Relaxed surfaces of Hf3B2O (P3m1)

Miller indices refer to the conventional cell with roughly a = 3.2 Å, c = 8.7 Å. A slab's termination, or an adsorbate's site, needn't be the most stable one. Unless it was free, the lattice is the bulk crystal's, which may come from another functional.

A (0001) slab (4 B, 6 Hf and 2 O atoms), relaxed in r2SCAN with the first 5 atoms held:
12
Lattice="3.1497 0 0 -1.5748 2.7277 0 0 0 31.1821" pbc="T T F"
B 1.575 0.909 13.159
B 0 1.818 13.196
Hf 0 0 14.867
O 1.575 0.909 16.315
Hf 0 1.818 17.764
O 1.575 0.909 7.895
Hf 0 1.818 8.817
Hf 0 0 11.489
Hf 0 0 20.254
B 1.575 0.909 21.989
B 0 1.818 22.006
Hf 0 0 23.687
